Relaxed structures: Pnma Pt2Ge3(100) on F-43m TbNiSb(110)

4 cells of Pt2Ge3(100) on 3 of TbNiSb(110), with [001] along [001]; the film is strained by +1.8% and −2.5% in the plane and +0.6% along its normal. The learned potential PET-MAD placed the film on the substrate, for up to three pairs of terminations. DFT then relaxed up to 6 Å on each side of the interface, with the rest of the substrate held and the rest of the film rigid, and the same atoms of each slab alone.

The interface (48 Ge, 30 Ni, 32 Pt, 30 Sb and 30 Tb atoms), relaxed in r2SCAN+rVV10:
170
Lattice="0 6.3159 0 -13.398 0 0 0 0 50.4" pbc="T T F"
Sb -11.165 0.065 6.612
Sb -6.699 0.065 6.612
Sb -2.233 0.065 6.612
Tb -11.168 3.202 6.673
Tb -6.702 3.202 6.673
Tb -2.236 3.202 6.673
Ni -8.935 1.513 6.863
Ni -4.47 1.513 6.863
Ni -0.004 1.513 6.863
Sb -8.934 3.17 8.897
Sb -4.468 3.17 8.897
Sb -0.002 3.17 8.897
Ni -11.165 4.714 8.914
Ni -6.699 4.714 8.914
Ni -2.233 4.714 8.914
Tb -8.931 6.309 8.92
Tb -4.465 6.309 8.92
Tb 0.001 6.309 8.92
Sb -11.165 0 11.146
Sb -6.699 0 11.146
Sb -2.233 0 11.146
Ni -8.932 1.579 11.146
Ni -4.466 1.579 11.146
Ni 0 1.579 11.146
Tb -11.165 3.158 11.146
Tb -6.699 3.158 11.146
Tb -2.233 3.158 11.146
Tb -8.932 0 13.379
Tb -4.466 0 13.379
Tb 0 0 13.379
Sb -8.932 3.158 13.379
Sb -4.466 3.158 13.379
Sb 0 3.158 13.379
Ni -11.165 4.737 13.379
Ni -6.699 4.737 13.379
Ni -2.233 4.737 13.379
Sb -11.165 0 15.612
Sb -6.699 0 15.612
Sb -2.233 0 15.612
Ni -8.932 1.579 15.612
Ni -4.466 1.579 15.612
Ni 0 1.579 15.612
Tb -11.165 3.158 15.612
Tb -6.699 3.158 15.612
Tb -2.233 3.158 15.612
Tb -8.932 0 17.845
Tb -4.466 0 17.845
Tb 0 0 17.845
Sb -8.932 3.158 17.845
Sb -4.466 3.158 17.845
Sb 0 3.158 17.845
Ni -11.165 4.737 17.845
Ni -6.699 4.737 17.845
Ni -2.233 4.737 17.845
Sb -11.165 0 20.078
Sb -6.699 0 20.078
Sb -2.233 0 20.078
Ni -8.932 1.579 20.078
Ni -4.466 1.579 20.078
Ni 0 1.579 20.078
Tb -11.165 3.158 20.078
Tb -6.699 3.158 20.078
Tb -2.233 3.158 20.078
Sb -8.932 3.136 22.29
Sb -4.467 3.148 22.259
Sb 0 3.148 22.259
Ni -11.167 4.74 22.306
Ni -6.698 4.74 22.306
Ni -2.233 4.752 22.281
Tb -13.392 6.308 22.328
Tb -4.473 6.308 22.328
Tb -8.932 6.297 22.356
Tb -2.233 3.118 24.413
Ni -4.441 1.552 24.54
Ni -0.025 1.552 24.54
Tb -11.208 3.118 24.464
Tb -6.656 3.118 24.464
Ni -8.932 1.531 24.58
Sb -2.233 6.312 24.588
Sb -11.207 0.001 24.663
Sb -6.657 0.001 24.663
Sb -8.932 3.467 26.383
Sb -4.355 3.397 26.487
Sb -0.112 3.397 26.487
Ni -2.233 4.84 26.749
Ni -11.281 4.755 26.774
Ni -6.583 4.755 26.774
Tb -8.932 0.181 27.023
Tb -4.317 0.297 27.083
Tb -0.15 0.297 27.083
Pt -2.234 2.631 28.225
Pt -11.807 2.595 28.332
Pt -6.059 2.595 28.332
Pt -8.933 2.492 28.737
Ge -11.909 5.026 29.05
Ge -5.957 5.027 29.05
Ge -2.234 5.114 29.124
Ge -8.933 4.789 29.701
Ge -4.04 1.87 29.756
Ge -0.427 1.87 29.756
Ge -10.616 1.627 30.188
Ge -7.25 1.628 30.187
Pt -4.087 5.807 30.667
Pt -0.381 5.807 30.667
Pt -10.771 5.679 31.081
Pt -7.095 5.679 31.081
Ge -3.924 3.44 31.748
Ge -0.544 3.44 31.748
Ge -10.658 3.314 31.97
Ge -7.208 3.314 31.97
Ge -2.234 0.346 32.308
Ge -8.933 0.307 32.572
Ge -12.396 0.388 32.628
Ge -5.47 0.388 32.627
Pt -2.234 2.641 33.481
Pt -12.383 2.652 33.641
Pt -5.483 2.652 33.641
Pt -8.933 2.608 33.652
Pt -10.608 5.115 33.84
Pt -7.259 5.115 33.84
Pt -3.909 5.115 33.84
Pt -0.56 5.115 33.84
Ge -10.607 1.079 34.886
Ge -7.258 1.079 34.886
Ge -3.909 1.079 34.886
Ge -0.559 1.079 34.886
Ge -12.283 4.396 35.59
Ge -8.933 4.396 35.59
Ge -5.584 4.396 35.59
Ge -2.234 4.396 35.59
Pt -12.283 2.021 36.535
Pt -8.933 2.021 36.535
Pt -5.583 2.021 36.535
Pt -2.234 2.021 36.535
Ge -12.283 6.028 37.509
Ge -8.933 6.028 37.509
Ge -5.584 6.028 37.509
Ge -2.234 6.028 37.509
Ge -10.608 2.87 38.179
Ge -7.259 2.87 38.179
Ge -3.909 2.87 38.179
Ge -0.559 2.87 38.179
Pt -10.608 5.179 39.131
Pt -7.259 5.179 39.131
Pt -3.909 5.179 39.131
Pt -0.56 5.179 39.131
Ge -10.602 1.249 40.107
Ge -7.253 1.249 40.107
Ge -3.903 1.249 40.107
Ge -0.554 1.249 40.107
Ge -12.279 4.256 40.843
Ge -8.93 4.256 40.843
Ge -5.58 4.256 40.843
Ge -2.231 4.256 40.843
Pt -12.277 1.994 41.888
Pt -8.928 1.994 41.888
Pt -5.578 1.994 41.888
Pt -2.229 1.994 41.888
Pt -10.603 5.828 42.004
Pt -7.254 5.828 42.004
Pt -3.904 5.828 42.004
Pt -0.555 5.828 42.004
Ge -10.604 3.474 43.164
Ge -7.254 3.474 43.164
Ge -3.905 3.474 43.164
Ge -0.555 3.474 43.164
Ge -12.278 0.25 43.781
Ge -8.928 0.25 43.781
Ge -5.579 0.25 43.781
Ge -2.229 0.25 43.781

The strained slab of Pnma Pt2Ge3(100) alone (48 Ge and 32 Pt atoms), relaxed in r2SCAN+rVV10:
80
Lattice="0 6.3159 0 -13.398 0 0 0 0 28.8" pbc="T T F"
Pt -8.942 2.534 6.765
Pt -2.239 2.535 6.764
Pt -12.286 2.593 6.866
Pt -5.586 2.594 6.865
Ge -8.938 4.842 7.322
Ge -2.239 4.844 7.318
Ge -12.288 4.85 7.615
Ge -5.587 4.851 7.614
Ge -10.591 1.583 8.197
Ge -7.285 1.584 8.192
Ge -3.889 1.582 8.194
Ge -0.587 1.582 8.194
Pt -10.462 5.615 9.179
Pt -7.414 5.616 9.177
Pt -3.762 5.615 9.178
Pt -0.715 5.615 9.178
Ge -10.598 3.239 10.098
Ge -7.277 3.24 10.095
Ge -3.899 3.239 10.096
Ge -0.579 3.239 10.095
Ge -12.288 0.21 10.745
Ge -5.588 0.211 10.744
Ge -8.938 0.273 10.908
Ge -2.239 0.273 10.908
Pt -12.288 2.522 11.856
Pt -8.937 2.549 11.888
Pt -5.589 2.522 11.856
Pt -2.238 2.549 11.889
Pt -10.613 5.008 12.088
Pt -7.263 5.008 12.088
Pt -3.914 5.008 12.088
Pt -0.565 5.008 12.088
Ge -10.612 0.973 13.133
Ge -7.263 0.973 13.133
Ge -3.913 0.973 13.133
Ge -0.564 0.973 13.133
Ge -12.288 4.29 13.837
Ge -8.938 4.29 13.837
Ge -5.589 4.29 13.837
Ge -2.239 4.29 13.837
Pt -12.287 1.914 14.783
Pt -8.938 1.914 14.783
Pt -5.588 1.914 14.783
Pt -2.239 1.914 14.783
Ge -12.288 5.921 15.756
Ge -8.938 5.921 15.756
Ge -5.589 5.921 15.756
Ge -2.239 5.921 15.756
Ge -10.613 2.763 16.427
Ge -7.263 2.763 16.427
Ge -3.914 2.763 16.427
Ge -0.564 2.763 16.427
Pt -10.613 5.072 17.378
Pt -7.264 5.072 17.378
Pt -3.914 5.072 17.378
Pt -0.565 5.072 17.378
Ge -10.607 1.142 18.354
Ge -7.258 1.142 18.354
Ge -3.908 1.142 18.354
Ge -0.558 1.142 18.354
Ge -12.284 4.149 19.09
Ge -8.934 4.149 19.09
Ge -5.585 4.149 19.09
Ge -2.235 4.149 19.09
Pt -12.282 1.887 20.135
Pt -8.932 1.887 20.135
Pt -5.583 1.887 20.135
Pt -2.233 1.887 20.135
Pt -10.608 5.721 20.251
Pt -7.259 5.721 20.251
Pt -3.909 5.721 20.251
Pt -0.56 5.721 20.251
Ge -10.608 3.368 21.411
Ge -7.259 3.368 21.411
Ge -3.909 3.368 21.411
Ge -0.56 3.368 21.411
Ge -12.283 0.144 22.028
Ge -8.933 0.144 22.028
Ge -5.584 0.144 22.028
Ge -2.234 0.144 22.028

The interface (48 Ge, 30 Ni, 32 Pt, 30 Sb and 30 Tb atoms), relaxed in r2SCAN+rVV10:
170
Lattice="0 6.3159 0 -13.398 0 0 0 0 50.4" pbc="T T F"
Sb -11.165 0.065 6.569
Sb -6.699 0.065 6.569
Sb -2.233 0.065 6.569
Tb -11.168 3.202 6.63
Tb -6.702 3.202 6.63
Tb -2.236 3.202 6.63
Ni -8.935 1.513 6.82
Ni -4.47 1.513 6.82
Ni -0.004 1.513 6.82
Sb -8.934 3.17 8.854
Sb -4.468 3.17 8.854
Sb -0.002 3.17 8.854
Ni -11.165 4.714 8.871
Ni -6.699 4.714 8.871
Ni -2.233 4.714 8.871
Tb -8.931 6.309 8.877
Tb -4.465 6.309 8.877
Tb 0.001 6.309 8.877
Sb -11.165 0 11.103
Sb -6.699 0 11.103
Sb -2.233 0 11.103
Ni -8.932 1.579 11.103
Ni -4.466 1.579 11.103
Ni 0 1.579 11.103
Tb -11.165 3.158 11.103
Tb -6.699 3.158 11.103
Tb -2.233 3.158 11.103
Tb -8.932 0 13.336
Tb -4.466 0 13.336
Tb 0 0 13.336
Sb -8.932 3.158 13.336
Sb -4.466 3.158 13.336
Sb 0 3.158 13.336
Ni -11.165 4.737 13.336
Ni -6.699 4.737 13.336
Ni -2.233 4.737 13.336
Sb -11.165 0 15.569
Sb -6.699 0 15.569
Sb -2.233 0 15.569
Ni -8.932 1.579 15.569
Ni -4.466 1.579 15.569
Ni 0 1.579 15.569
Tb -11.165 3.158 15.569
Tb -6.699 3.158 15.569
Tb -2.233 3.158 15.569
Tb -8.932 0 17.802
Tb -4.466 0 17.802
Tb 0 0 17.802
Sb -8.932 3.158 17.802
Sb -4.466 3.158 17.802
Sb 0 3.158 17.802
Ni -11.165 4.737 17.802
Ni -6.699 4.737 17.802
Ni -2.233 4.737 17.802
Sb -11.165 0 20.035
Sb -6.699 0 20.035
Sb -2.233 0 20.035
Ni -8.932 1.579 20.035
Ni -4.466 1.579 20.035
Ni 0 1.579 20.035
Tb -11.165 3.158 20.035
Tb -6.699 3.158 20.035
Tb -2.233 3.158 20.035
Sb -8.931 3.136 22.247
Ni -11.166 4.734 22.249
Ni -6.698 4.734 22.25
Ni -2.232 4.746 22.237
Tb -13.379 0 22.265
Sb -4.434 3.16 22.255
Sb -0.031 3.161 22.255
Tb -8.932 6.296 22.287
Tb -4.484 6.315 22.265
Sb -2.232 0.121 24.412
Tb -11.2 3.131 24.416
Tb -6.664 3.132 24.418
Ni -8.931 1.52 24.531
Ni -4.447 1.6 24.482
Ni -0.017 1.599 24.487
Tb -2.232 3.294 24.574
Sb -11.183 6.298 24.571
Sb -6.682 6.298 24.57
Sb -8.934 3.217 26.458
Sb -13.345 3.179 26.609
Sb -4.516 3.184 26.605
Ni -11.118 4.68 26.706
Ni -6.751 4.678 26.712
Tb -4.271 6.298 26.811
Tb -0.197 6.293 26.816
Tb -8.929 6.273 26.89
Ni -2.233 3.903 27.792
Ge -2.246 1.613 28.532
Ge -12.29 1.597 28.838
Ge -5.612 1.587 28.825
Ge -8.943 2.026 28.815
Ge -10.746 4.881 29.089
Ge -7.15 4.865 29.101
Ge -3.868 4.782 29.32
Ge -0.626 4.779 29.333
Pt -3.802 0.842 30.408
Pt -0.699 0.842 30.413
Pt -10.465 0.884 30.371
Pt -7.429 0.884 30.378
Pt -2.254 3.321 30.586
Pt -12.264 3.437 30.561
Pt -5.613 3.425 30.558
Pt -8.959 3.554 30.617
Ge -12.262 5.737 31.54
Ge -5.631 5.731 31.535
Ge -2.251 5.548 31.7
Ge -8.948 5.678 31.706
Ge -10.632 2.705 32.349
Ge -7.264 2.708 32.339
Ge -3.972 2.665 32.342
Ge -0.524 2.67 32.335
Pt -10.64 0.331 33.279
Pt -7.254 0.33 33.277
Pt -3.937 0.302 33.277
Pt -0.562 0.304 33.277
Ge -10.622 4.323 34.244
Ge -7.273 4.323 34.244
Ge -3.923 4.323 34.244
Ge -0.574 4.323 34.244
Ge -12.297 1.165 34.914
Ge -8.948 1.165 34.914
Ge -5.598 1.165 34.914
Ge -2.249 1.165 34.914
Pt -12.297 3.474 35.887
Pt -8.948 3.474 35.887
Pt -5.598 3.474 35.887
Pt -2.249 3.474 35.887
Ge -12.297 5.849 36.832
Ge -8.948 5.849 36.832
Ge -5.598 5.849 36.832
Ge -2.249 5.849 36.832
Ge -10.623 2.532 37.537
Ge -7.273 2.532 37.537
Ge -3.924 2.532 37.537
Ge -0.574 2.532 37.537
Pt -10.623 0.252 38.583
Pt -7.273 0.252 38.583
Pt -3.924 0.252 38.583
Pt -0.574 0.252 38.583
Pt -12.298 4.084 38.808
Pt -8.948 4.084 38.808
Pt -5.599 4.084 38.808
Pt -2.249 4.084 38.808
Ge -12.294 1.788 39.837
Ge -8.945 1.788 39.837
Ge -5.595 1.788 39.837
Ge -2.246 1.788 39.837
Ge -10.622 4.807 40.554
Ge -7.272 4.807 40.554
Ge -3.923 4.807 40.554
Ge -0.573 4.807 40.554
Pt -10.621 0.869 41.513
Pt -7.271 0.869 41.513
Pt -3.922 0.869 41.513
Pt -0.572 0.869 41.513
Ge -10.621 3.175 42.457
Ge -7.271 3.175 42.457
Ge -3.922 3.175 42.457
Ge -0.572 3.175 42.457
Ge -12.296 0.121 43.23
Ge -8.946 0.121 43.23
Ge -5.597 0.121 43.23
Ge -2.247 0.121 43.23
Pt -12.296 4.132 43.844
Pt -8.946 4.132 43.844
Pt -5.596 4.132 43.844
Pt -2.247 4.132 43.844

The strained slab of Pnma Pt2Ge3(100) alone (48 Ge and 32 Pt atoms), relaxed in r2SCAN+rVV10:
80
Lattice="0 6.3159 0 -13.398 0 0 0 0 28.8" pbc="T T F"
Ge -12.297 1.621 6.768
Ge -8.947 1.621 6.768
Ge -5.598 1.621 6.768
Ge -2.248 1.621 6.768
Ge -10.622 4.867 7.522
Ge -7.272 4.867 7.522
Ge -3.923 4.867 7.522
Ge -0.573 4.867 7.522
Pt -10.622 0.959 8.556
Pt -7.272 0.959 8.556
Pt -3.923 0.959 8.556
Pt -0.574 0.959 8.556
Pt -12.297 3.385 8.712
Pt -8.947 3.385 8.712
Pt -5.598 3.385 8.712
Pt -2.248 3.385 8.712
Ge -12.297 5.689 9.764
Ge -8.947 5.689 9.764
Ge -5.598 5.689 9.764
Ge -2.248 5.689 9.764
Ge -10.622 2.632 10.5
Ge -7.272 2.632 10.5
Ge -3.923 2.632 10.5
Ge -0.573 2.632 10.5
Pt -10.622 0.275 11.455
Pt -7.273 0.275 11.455
Pt -3.923 0.275 11.455
Pt -0.574 0.275 11.455
Ge -10.622 4.297 12.4
Ge -7.273 4.297 12.4
Ge -3.923 4.297 12.4
Ge -0.574 4.297 12.4
Ge -12.297 1.139 13.07
Ge -8.948 1.139 13.07
Ge -5.598 1.139 13.07
Ge -2.249 1.139 13.07
Pt -12.297 3.448 14.043
Pt -8.947 3.448 14.043
Pt -5.598 3.448 14.043
Pt -2.248 3.448 14.043
Ge -12.297 5.823 14.988
Ge -8.948 5.823 14.988
Ge -5.598 5.823 14.988
Ge -2.249 5.823 14.988
Ge -10.623 2.506 15.693
Ge -7.273 2.506 15.693
Ge -3.924 2.506 15.693
Ge -0.574 2.506 15.693
Pt -10.622 0.227 16.739
Pt -7.273 0.227 16.739
Pt -3.923 0.227 16.739
Pt -0.574 0.227 16.739
Pt -12.297 4.059 16.964
Pt -8.948 4.059 16.964
Pt -5.598 4.059 16.964
Pt -2.249 4.059 16.964
Ge -12.294 1.762 17.993
Ge -8.944 1.762 17.993
Ge -5.595 1.762 17.993
Ge -2.245 1.762 17.993
Ge -10.622 4.781 18.71
Ge -7.272 4.781 18.71
Ge -3.923 4.781 18.71
Ge -0.573 4.781 18.71
Pt -10.621 0.843 19.669
Pt -7.271 0.843 19.669
Pt -3.922 0.843 19.669
Pt -0.572 0.843 19.669
Ge -10.62 3.149 20.613
Ge -7.271 3.149 20.613
Ge -3.921 3.149 20.613
Ge -0.572 3.149 20.613
Ge -12.296 0.095 21.386
Ge -8.946 0.095 21.386
Ge -5.596 0.095 21.386
Ge -2.247 0.095 21.386
Pt -12.295 4.106 22
Pt -8.946 4.106 22
Pt -5.596 4.106 22
Pt -2.247 4.106 22
